Relaxed structures from a DFT study of interstitial H next to interstitial O in Ge (Fd-3m); at the measured lattice

They can include metastable forms, forms that only their symmetry keeps from distorting, and reference structures, such as a clean host or a free molecule. Many lattices were held, and may come from another functional. Learned potentials proposed many of the starting structures, and made any amorphous part.

A supercell with the defect (216 Ge, 1 H and 1 O atoms, charge +1), relaxed in r2SCAN:
218
Lattice="-16.9712 0.0001 0 -0.0001 16.9732 0 0 0 -16.9735" pbc="T T T"
Ge -16.256 0.718 -16.259
Ge -10.58 0.736 -16.259
Ge -4.954 0.708 -16.265
Ge -13.437 3.542 -16.265
Ge -7.793 3.532 -16.261
Ge -2.127 3.53 -16.266
Ge -4.996 6.313 -16.262
Ge -16.277 6.353 -16.272
Ge -10.619 6.375 -16.266
Ge -2.242 9.093 -16.272
Ge -13.443 9.227 -16.26
Ge -7.785 9.188 -16.264
Ge -10.596 12.03 -16.257
Ge -4.97 12.017 -16.269
Ge -7.778 14.858 -16.265
Ge -2.123 14.866 -16.278
Ge -13.352 14.934 -16.242
Ge -15.903 12.357 -15.912
Ge -12.014 2.135 -14.851
Ge -6.358 2.132 -14.853
Ge -0.706 2.125 -14.85
Ge -14.853 4.953 -14.853
Ge -9.201 4.959 -14.854
Ge -3.529 4.953 -14.852
Ge -6.372 7.77 -14.856
Ge -0.7 7.794 -14.871
Ge -3.553 10.607 -14.861
Ge -6.37 13.441 -14.851
Ge -3.539 16.268 -14.851
Ge -12.038 7.784 -14.849
Ge -9.186 10.61 -14.847
Ge -11.977 13.467 -14.835
Ge -0.747 13.491 -14.791
Ge -14.835 16.289 -14.842
Ge -9.174 16.284 -14.848
Ge -14.681 10.658 -14.658
Ge -13.426 0.723 -13.425
Ge -7.764 0.716 -13.431
Ge -2.117 0.703 -13.438
Ge -16.266 3.539 -13.436
Ge -10.606 3.543 -13.432
Ge -4.94 3.536 -13.436
Ge -13.446 6.366 -13.433
Ge -7.781 6.358 -13.436
Ge -2.115 6.381 -13.441
Ge -16.263 9.22 -13.434
Ge -10.604 9.194 -13.436
Ge -4.958 9.184 -13.437
Ge -7.776 12.023 -13.429
Ge -2.127 11.998 -13.428
Ge -4.951 14.849 -13.438
Ge -16.243 14.88 -13.404
Ge -10.576 14.875 -13.419
Ge -13.294 12.08 -13.3
Ge -14.845 2.135 -12.018
Ge -9.187 2.128 -12.022
Ge -3.53 2.117 -12.026
Ge -6.362 4.945 -12.029
Ge -12.021 4.957 -12.023
Ge -0.705 4.959 -12.029
Ge -14.851 7.79 -12.026
Ge -9.194 7.773 -12.028
Ge -3.536 7.781 -12.025
Ge -6.365 10.604 -12.023
Ge -0.703 10.611 -12.004
Ge -9.175 13.445 -12.011
Ge -3.541 13.43 -12.028
Ge -14.831 13.458 -11.986
Ge -12.01 16.279 -12.014
Ge -6.353 16.27 -12.019
Ge -0.703 16.279 -12.007
Ge -11.941 10.603 -11.946
Ge -16.252 0.709 -10.606
Ge -10.598 0.716 -10.599
Ge -4.942 0.705 -10.605
Ge -13.431 3.543 -10.603
Ge -7.776 3.536 -10.607
Ge -2.12 3.535 -10.619
Ge -16.263 6.367 -10.61
Ge -10.608 6.364 -10.608
Ge -4.953 6.358 -10.616
Ge -13.431 9.195 -10.601
Ge -7.785 9.189 -10.612
Ge -2.127 9.189 -10.602
Ge -16.256 12.027 -10.595
Ge -10.558 12.035 -10.558
Ge -4.954 12.016 -10.606
Ge -2.119 14.841 -10.614
Ge -13.421 14.872 -10.584
Ge -7.765 14.856 -10.598
Ge -12.018 2.128 -9.19
Ge -6.363 2.117 -9.198
Ge -0.708 2.112 -9.211
Ge -9.193 4.949 -9.197
Ge -3.541 4.942 -9.207
Ge -14.848 4.955 -9.196
Ge -12.019 7.776 -9.194
Ge -6.371 7.772 -9.207
Ge -0.709 7.773 -9.198
Ge -14.842 10.609 -9.187
Ge -9.166 10.605 -9.167
Ge -3.54 10.607 -9.194
Ge -12.009 13.445 -9.18
Ge -6.356 13.436 -9.186
Ge -0.705 13.44 -9.191
Ge -14.842 16.279 -9.18
Ge -9.186 16.269 -9.189
Ge -3.53 16.256 -9.199
Ge -13.428 0.714 -7.766
Ge -7.774 0.706 -7.776
Ge -2.12 0.698 -7.788
Ge -16.261 3.509 -7.807
Ge -10.606 3.537 -7.777
Ge -4.953 3.528 -7.785
Ge -13.432 6.363 -7.78
Ge -7.785 6.361 -7.784
Ge -2.129 6.352 -7.793
Ge -16.265 9.186 -7.786
Ge -10.611 9.192 -7.778
Ge -4.964 9.186 -7.794
Ge -13.43 12.025 -7.776
Ge -7.769 12.024 -7.763
Ge -2.125 12.02 -7.782
Ge -4.941 14.846 -7.775
Ge -16.263 14.855 -7.779
Ge -10.599 14.857 -7.767
Ge -14.845 2.128 -6.362
Ge -9.193 2.119 -6.367
Ge -3.54 2.108 -6.375
Ge -6.372 4.942 -6.374
Ge -0.719 4.901 -6.415
Ge -12.02 4.951 -6.366
Ge -14.851 7.774 -6.373
Ge -9.2 7.775 -6.371
Ge -3.557 7.764 -6.39
Ge -12.023 10.608 -6.364
Ge -6.367 10.596 -6.368
Ge -0.711 10.599 -6.378
Ge -14.846 13.442 -6.371
Ge -9.192 13.436 -6.355
Ge -3.525 13.435 -6.359
Ge -12.015 16.269 -6.357
Ge -6.363 16.258 -6.369
Ge -0.701 16.27 -6.367
Ge -16.26 0.708 -4.951
Ge -4.954 0.696 -4.955
Ge -7.785 3.53 -4.952
Ge -2.129 3.518 -4.963
Ge -16.258 6.283 -5.028
Ge -10.613 6.364 -4.951
Ge -4.964 6.353 -4.959
Ge -7.792 9.189 -4.956
Ge -2.142 9.174 -4.988
Ge -16.267 12.018 -4.969
Ge -4.963 12.018 -4.966
Ge -10.602 0.705 -4.945
Ge -13.428 3.537 -4.945
Ge -13.445 9.195 -4.948
Ge -10.616 12.02 -4.944
Ge -7.774 14.846 -4.948
Ge -13.438 14.851 -4.949
Ge -2.114 14.857 -4.945
Ge -0.765 7.637 -3.674
Ge -3.56 4.919 -3.555
Ge -3.564 10.587 -3.569
Ge -12.014 2.124 -3.538
Ge -6.373 2.107 -3.543
Ge -0.707 2.119 -3.544
Ge -14.849 4.947 -3.537
Ge -9.2 4.949 -3.542
Ge -12.021 7.79 -3.541
Ge -6.38 7.769 -3.548
Ge -14.876 10.606 -3.539
Ge -9.196 10.611 -3.538
Ge -12.037 13.431 -3.532
Ge -6.361 13.432 -3.536
Ge -0.682 13.442 -3.545
Ge -14.84 16.274 -3.536
Ge -9.192 16.257 -3.538
Ge -3.533 16.267 -3.536
Ge -16.313 9.024 -2.316
Ge -2.176 12.063 -2.182
Ge -13.426 0.715 -2.118
Ge -7.789 0.701 -2.121
Ge -2.126 0.713 -2.123
Ge -16.266 3.529 -2.127
Ge -10.614 3.544 -2.12
Ge -4.968 3.518 -2.126
Ge -2.152 6.32 -2.139
Ge -13.44 6.382 -2.125
Ge -7.792 6.358 -2.122
Ge -10.609 9.197 -2.121
Ge -4.973 9.179 -2.132
Ge -13.45 12.015 -2.103
Ge -7.783 12.022 -2.123
Ge -10.61 14.845 -2.122
Ge -16.262 14.869 -2.112
Ge -4.953 14.854 -2.123
Ge -1.039 10.247 -1.063
Ge -14.844 2.128 -0.709
Ge -9.188 2.136 -0.712
Ge -3.542 2.121 -0.709
Ge -6.392 4.924 -0.715
Ge -0.715 4.939 -0.717
Ge -12.031 4.963 -0.708
Ge -3.618 7.696 -0.732
Ge -14.882 7.786 -0.713
Ge -9.198 7.781 -0.709
Ge -12.01 10.621 -0.702
Ge -6.375 10.6 -0.714
Ge -9.187 13.443 -0.708
Ge -3.55 13.438 -0.695
Ge -14.748 13.56 -0.702
Ge -11.969 16.313 -0.711
Ge -6.365 16.27 -0.708
Ge -0.702 16.286 -0.705
H -15.885 10.233 -0.001
O -16.576 10.923 -0.002
